Relaxed structures from a DFT study of AlCl3 adsorbed on bare Au(111)

They can include metastable forms and reference structures, such as a clean host or a free molecule. Learned potentials proposed many of the starting structures, and made any amorphous part.

A slab (AlAu64Cl3), relaxed in r2SCAN+rVV10 with the first 32 atoms held:
68
Lattice="11.5975 0 0 -5.7987 10.0437 0 0 0 28" pbc="T T F"
Au 0 1.674 5
Au 2.899 1.674 5
Au 5.799 1.674 5
Au 8.698 1.674 5
Au -1.45 4.185 5
Au 1.45 4.185 5
Au 4.349 4.185 5
Au 7.248 4.185 5
Au -2.899 6.696 5
Au 0 6.696 5
Au 2.899 6.696 5
Au 5.799 6.696 5
Au -4.349 9.207 5
Au -1.45 9.207 5
Au 1.45 9.207 5
Au 4.349 9.207 5
Au 1.45 0.837 7.367
Au 4.349 0.837 7.367
Au 7.248 0.837 7.367
Au 10.148 0.837 7.367
Au 0 3.348 7.367
Au 2.899 3.348 7.367
Au 5.799 3.348 7.367
Au 8.698 3.348 7.367
Au -1.45 5.859 7.367
Au 1.45 5.859 7.367
Au 4.349 5.859 7.367
Au 7.248 5.859 7.367
Au -2.899 8.37 7.367
Au 0 8.37 7.367
Au 2.899 8.37 7.367
Au 5.799 8.37 7.367
Au 2.843 0.034 9.715
Au 5.742 0.031 9.714
Au 8.643 0.038 9.729
Au 11.543 0.027 9.713
Au 1.394 2.55 9.723
Au 4.294 2.544 9.714
Au 7.197 2.54 9.725
Au 10.09 2.535 9.706
Au -0.048 5.058 9.706
Au 2.838 5.055 9.728
Au 5.738 5.055 9.712
Au 8.64 5.059 9.704
Au -1.511 7.562 9.725
Au 1.397 7.569 9.713
Au 4.293 7.566 9.711
Au 7.196 7.561 9.73
Au -1.524 4.228 12.043
Au -0.072 1.699 12.083
Au 2.823 1.719 12.104
Au 5.706 1.718 12.101
Au 8.606 1.705 12.119
Au 1.385 4.238 12.117
Au 4.267 4.232 12.106
Au 7.145 4.235 12.081
Au 5.706 6.745 12.105
Au -2.99 6.757 12.117
Au -0.068 6.762 12.089
Au 2.823 6.752 12.105
Au 4.271 9.245 12.104
Au -4.43 9.255 12.106
Au -1.532 9.263 12.102
Au 1.364 9.255 12.103
Al -1.579 4.236 14.54
Cl 8.989 2.438 15.074
Cl 0.475 4.252 15.122
Cl -2.638 6.014 15.078

A slab (AlAu64Cl3), relaxed in r2SCAN+rVV10 with the first 32 atoms held:
68
Lattice="11.5975 0 0 -5.7987 10.0437 0 0 0 28" pbc="T T F"
Au 0 1.674 5
Au 2.899 1.674 5
Au 5.799 1.674 5
Au 8.698 1.674 5
Au -1.45 4.185 5
Au 1.45 4.185 5
Au 4.349 4.185 5
Au 7.248 4.185 5
Au -2.899 6.696 5
Au 0 6.696 5
Au 2.899 6.696 5
Au 5.799 6.696 5
Au -4.349 9.207 5
Au -1.45 9.207 5
Au 1.45 9.207 5
Au 4.349 9.207 5
Au 1.45 0.837 7.367
Au 4.349 0.837 7.367
Au 7.248 0.837 7.367
Au 10.148 0.837 7.367
Au 0 3.348 7.367
Au 2.899 3.348 7.367
Au 5.799 3.348 7.367
Au 8.698 3.348 7.367
Au -1.45 5.859 7.367
Au 1.45 5.859 7.367
Au 4.349 5.859 7.367
Au 7.248 5.859 7.367
Au -2.899 8.37 7.367
Au 0 8.37 7.367
Au 2.899 8.37 7.367
Au 5.799 8.37 7.367
Au 2.845 0.033 9.713
Au 5.744 0.033 9.713
Au 8.644 0.036 9.715
Au 11.539 0.035 9.715
Au 1.392 2.538 9.713
Au 4.295 2.542 9.716
Au 7.196 2.541 9.716
Au 10.089 2.546 9.716
Au -0.053 5.056 9.712
Au 2.846 5.057 9.715
Au 5.743 5.056 9.716
Au 8.639 5.056 9.711
Au -1.506 7.558 9.741
Au 1.388 7.564 9.724
Au 4.294 7.574 9.704
Au 7.198 7.564 9.723
Au -0.08 1.715 12.099
Au 2.821 1.72 12.106
Au 5.712 1.72 12.108
Au 8.612 1.715 12.11
Au -1.528 4.24 12.085
Au 1.393 4.218 12.076
Au 4.268 4.23 12.105
Au 7.144 4.218 12.083
Au 5.696 6.75 12.09
Au -3.006 6.771 12.106
Au -0.056 6.772 12.109
Au 2.836 6.75 12.088
Au -4.438 9.269 12.098
Au -1.532 9.277 12.099
Au 1.374 9.27 12.097
Au 4.266 9.261 12.105
Al -1.577 4.861 14.521
Cl 0.198 5.991 14.952
Cl -3.302 6.066 14.954
Cl -1.619 2.927 15.377

A slab (Au64), relaxed in r2SCAN+rVV10 with the first 32 atoms held:
64
Lattice="11.5975 0 0 -5.7987 10.0437 0 0 0 24" pbc="T T F"
Au 0 1.674 5
Au 2.899 1.674 5
Au 5.799 1.674 5
Au 8.698 1.674 5
Au -1.45 4.185 5
Au 1.45 4.185 5
Au 4.349 4.185 5
Au 7.248 4.185 5
Au -2.899 6.696 5
Au 0 6.696 5
Au 2.899 6.696 5
Au 5.799 6.696 5
Au -4.349 9.207 5
Au -1.45 9.207 5
Au 1.45 9.207 5
Au 4.349 9.207 5
Au 1.45 0.837 7.367
Au 4.349 0.837 7.367
Au 7.248 0.837 7.367
Au 10.148 0.837 7.367
Au 0 3.348 7.367
Au 2.899 3.348 7.367
Au 5.799 3.348 7.367
Au 8.698 3.348 7.367
Au -1.45 5.859 7.367
Au 1.45 5.859 7.367
Au 4.349 5.859 7.367
Au 7.248 5.859 7.367
Au -2.899 8.37 7.367
Au 0 8.37 7.367
Au 2.899 8.37 7.367
Au 5.799 8.37 7.367
Au 2.844 0.032 9.718
Au 5.743 0.032 9.719
Au 8.643 0.032 9.718
Au 11.542 0.032 9.718
Au 1.394 2.543 9.718
Au 4.294 2.543 9.718
Au 7.193 2.543 9.718
Au 10.092 2.543 9.718
Au -0.055 5.054 9.719
Au 2.844 5.054 9.718
Au 5.743 5.054 9.718
Au 8.642 5.054 9.719
Au -1.505 7.565 9.719
Au 1.395 7.565 9.718
Au 4.294 7.565 9.718
Au 7.193 7.565 9.718
Au -0.08 1.72 12.103
Au 2.82 1.72 12.103
Au 5.719 1.72 12.103
Au 8.619 1.72 12.102
Au -1.53 4.231 12.102
Au 1.37 4.231 12.102
Au 4.269 4.231 12.104
Au 7.169 4.231 12.103
Au -2.979 6.742 12.102
Au -0.08 6.742 12.103
Au 2.82 6.742 12.103
Au 5.719 6.742 12.103
Au -4.429 9.253 12.104
Au -1.53 9.253 12.103
Au 1.37 9.253 12.103
Au 4.269 9.253 12.103

A slab (AlAu64Cl3), relaxed in rev-vdW-DF2 with the first 32 atoms held:
68
Lattice="11.688 0 0 -5.844 10.1221 0 0 0 28.2184" pbc="T T F"
Au 0 1.687 5.039
Au 2.922 1.687 5.039
Au 5.844 1.687 5.039
Au 8.766 1.687 5.039
Au -1.461 4.218 5.039
Au 1.461 4.218 5.039
Au 4.383 4.218 5.039
Au 7.305 4.218 5.039
Au -2.922 6.748 5.039
Au 0 6.748 5.039
Au 2.922 6.748 5.039
Au 5.844 6.748 5.039
Au -4.383 9.279 5.039
Au -1.461 9.279 5.039
Au 1.461 9.279 5.039
Au 4.383 9.279 5.039
Au 1.461 0.844 7.425
Au 4.383 0.844 7.425
Au 7.304 0.844 7.425
Au 10.227 0.844 7.425
Au 0 3.374 7.425
Au 2.922 3.374 7.425
Au 5.844 3.374 7.425
Au 8.766 3.374 7.425
Au -1.461 5.905 7.425
Au 1.461 5.905 7.425
Au 4.383 5.905 7.425
Au 7.304 5.905 7.425
Au -2.922 8.435 7.425
Au 0 8.435 7.425
Au 2.922 8.435 7.425
Au 5.844 8.435 7.425
Au 2.866 0.033 9.791
Au 5.788 0.03 9.79
Au 8.711 0.038 9.804
Au 11.634 0.026 9.788
Au 1.406 2.568 9.797
Au 4.328 2.563 9.79
Au 7.255 2.559 9.8
Au 10.169 2.555 9.784
Au -0.049 5.095 9.783
Au 2.861 5.094 9.803
Au 5.783 5.093 9.787
Au 8.71 5.097 9.782
Au -1.522 7.62 9.8
Au 1.409 7.628 9.788
Au 4.327 7.624 9.786
Au 7.253 7.618 9.805
Au -0.07 1.712 12.173
Au 2.847 1.73 12.196
Au 5.753 1.73 12.192
Au 8.677 1.719 12.214
Au -1.534 4.26 12.153
Au 1.394 4.269 12.208
Au 4.301 4.263 12.198
Au 7.203 4.266 12.17
Au -3.008 6.805 12.21
Au -0.066 6.812 12.179
Au 2.846 6.803 12.197
Au 5.753 6.795 12.195
Au -4.462 9.324 12.198
Au -1.542 9.333 12.195
Au 1.378 9.326 12.195
Au 4.306 9.316 12.195
Al -1.607 4.258 14.677
Cl 9.04 2.448 15.191
Cl -2.674 6.046 15.207
Cl 0.456 4.271 15.261

A slab (AlAu64Cl3), relaxed in vdW-DF2 with the first 32 atoms held:
68
Lattice="12.3119 0 0 -6.1559 10.6624 0 0 0 29.7248" pbc="T T F"
Au 0 1.777 5.308
Au 3.078 1.777 5.308
Au 6.156 1.777 5.308
Au 9.234 1.777 5.308
Au -1.539 4.443 5.308
Au 1.539 4.443 5.308
Au 4.617 4.443 5.308
Au 7.694 4.443 5.308
Au -3.078 7.109 5.308
Au 0 7.109 5.308
Au 3.078 7.109 5.308
Au 6.156 7.109 5.308
Au -4.617 9.774 5.308
Au -1.539 9.774 5.308
Au 1.539 9.774 5.308
Au 4.617 9.774 5.308
Au 1.539 0.889 7.821
Au 4.617 0.889 7.821
Au 7.694 0.889 7.821
Au 10.773 0.889 7.821
Au 0 3.554 7.821
Au 3.078 3.554 7.821
Au 6.156 3.554 7.821
Au 9.234 3.554 7.821
Au -1.539 6.22 7.821
Au 1.539 6.22 7.821
Au 4.617 6.22 7.821
Au 7.694 6.22 7.821
Au -3.078 8.886 7.821
Au 0 8.886 7.821
Au 3.078 8.886 7.821
Au 6.156 8.886 7.821
Au 3.017 0.037 10.305
Au 6.095 0.033 10.305
Au 9.179 0.037 10.317
Au 12.252 0.028 10.3
Au 1.476 2.708 10.316
Au 4.557 2.702 10.304
Au 7.642 2.7 10.316
Au 10.71 2.711 10.32
Au -0.069 5.362 10.32
Au 3.011 5.37 10.316
Au 6.088 5.37 10.299
Au 9.192 5.359 10.321
Au -1.603 8.026 10.316
Au 1.486 8.034 10.302
Au 4.558 8.032 10.305
Au 7.633 8.027 10.315
Au -0.081 1.79 12.818
Au 9.123 1.793 12.842
Au 1.483 4.511 12.842
Au 7.564 4.504 12.811
Au -3.193 7.194 12.835
Au -0.067 7.194 12.825
Au 2.991 1.829 12.863
Au 6.045 1.829 12.858
Au 4.522 4.496 12.872
Au 2.999 7.178 12.874
Au 6.046 7.167 12.871
Au -4.707 9.831 12.872
Au -1.636 9.843 12.861
Au 1.436 9.831 12.863
Au 4.528 9.811 12.871
Au -1.624 4.49 12.967
Al -1.651 4.483 15.596
Cl 9.596 2.675 16.076
Cl 0.437 4.467 16.111
Cl -2.694 6.3 16.084

A slab (Au64), relaxed in rev-vdW-DF2 with the first 32 atoms held:
64
Lattice="11.688 0 0 -5.844 10.1221 0 0 0 28.2184" pbc="T T F"
Au 0 1.687 5.039
Au 2.922 1.687 5.039
Au 5.844 1.687 5.039
Au 8.766 1.687 5.039
Au -1.461 4.218 5.039
Au 1.461 4.218 5.039
Au 4.383 4.218 5.039
Au 7.305 4.218 5.039
Au -2.922 6.748 5.039
Au 0 6.748 5.039
Au 2.922 6.748 5.039
Au 5.844 6.748 5.039
Au -4.383 9.279 5.039
Au -1.461 9.279 5.039
Au 1.461 9.279 5.039
Au 4.383 9.279 5.039
Au 1.461 0.844 7.425
Au 4.383 0.844 7.425
Au 7.304 0.844 7.425
Au 10.227 0.844 7.425
Au 0 3.374 7.425
Au 2.922 3.374 7.425
Au 5.844 3.374 7.425
Au 8.766 3.374 7.425
Au -1.461 5.905 7.425
Au 1.461 5.905 7.425
Au 4.383 5.905 7.425
Au 7.304 5.905 7.425
Au -2.922 8.435 7.425
Au 0 8.435 7.425
Au 2.922 8.435 7.425
Au 5.844 8.435 7.425
Au 2.865 0.033 9.794
Au 5.788 0.033 9.795
Au 8.709 0.033 9.795
Au 11.631 0.033 9.795
Au 1.405 2.564 9.795
Au 4.326 2.564 9.795
Au 7.248 2.564 9.795
Au 10.171 2.564 9.795
Au -0.057 5.094 9.795
Au 2.865 5.093 9.795
Au 5.788 5.093 9.795
Au 8.709 5.093 9.795
Au -1.518 7.624 9.795
Au 1.405 7.625 9.795
Au 4.326 7.624 9.795
Au 7.248 7.624 9.795
Au -0.082 1.735 12.198
Au 2.84 1.735 12.198
Au 5.762 1.735 12.199
Au 8.684 1.735 12.199
Au -1.543 4.265 12.199
Au 1.379 4.265 12.199
Au 4.301 4.264 12.198
Au 7.223 4.264 12.199
Au -3.004 6.796 12.199
Au -0.083 6.796 12.199
Au 2.84 6.795 12.198
Au 5.762 6.795 12.199
Au -4.465 9.327 12.198
Au -1.544 9.327 12.198
Au 1.379 9.326 12.199
Au 4.3 9.326 12.198

A slab (Au64), relaxed in vdW-DF2 with the first 32 atoms held:
64
Lattice="12.3119 0 0 -6.1559 10.6624 0 0 0 29.7248" pbc="T T F"
Au 0 1.777 5.308
Au 3.078 1.777 5.308
Au 6.156 1.777 5.308
Au 9.234 1.777 5.308
Au -1.539 4.443 5.308
Au 1.539 4.443 5.308
Au 4.617 4.443 5.308
Au 7.694 4.443 5.308
Au -3.078 7.109 5.308
Au 0 7.109 5.308
Au 3.078 7.109 5.308
Au 6.156 7.109 5.308
Au -4.617 9.774 5.308
Au -1.539 9.774 5.308
Au 1.539 9.774 5.308
Au 4.617 9.774 5.308
Au 1.539 0.889 7.821
Au 4.617 0.889 7.821
Au 7.694 0.889 7.821
Au 10.773 0.889 7.821
Au 0 3.554 7.821
Au 3.078 3.554 7.821
Au 6.156 3.554 7.821
Au 9.234 3.554 7.821
Au -1.539 6.22 7.821
Au 1.539 6.22 7.821
Au 4.617 6.22 7.821
Au 7.694 6.22 7.821
Au -3.078 8.886 7.821
Au 0 8.886 7.821
Au 3.078 8.886 7.821
Au 6.156 8.886 7.821
Au 3.02 0.034 10.309
Au 6.098 0.034 10.309
Au 9.176 0.034 10.309
Au 12.254 0.034 10.31
Au 1.481 2.7 10.309
Au 4.559 2.7 10.309
Au 7.637 2.7 10.309
Au 10.715 2.699 10.309
Au -0.057 5.366 10.309
Au 3.02 5.365 10.31
Au 6.097 5.366 10.31
Au 9.175 5.365 10.309
Au -1.597 8.031 10.309
Au 1.482 8.031 10.31
Au 4.559 8.031 10.309
Au 7.636 8.031 10.309
Au -0.089 1.829 12.857
Au 2.989 1.829 12.857
Au 6.067 1.83 12.856
Au 9.146 1.83 12.855
Au -1.627 4.494 12.855
Au 1.45 4.495 12.857
Au 4.528 4.495 12.858
Au 7.607 4.495 12.856
Au -3.167 7.16 12.856
Au -0.089 7.16 12.856
Au 2.99 7.16 12.858
Au 6.067 7.161 12.858
Au -4.705 9.826 12.858
Au -1.628 9.826 12.856
Au 1.451 9.826 12.856
Au 4.529 9.826 12.858
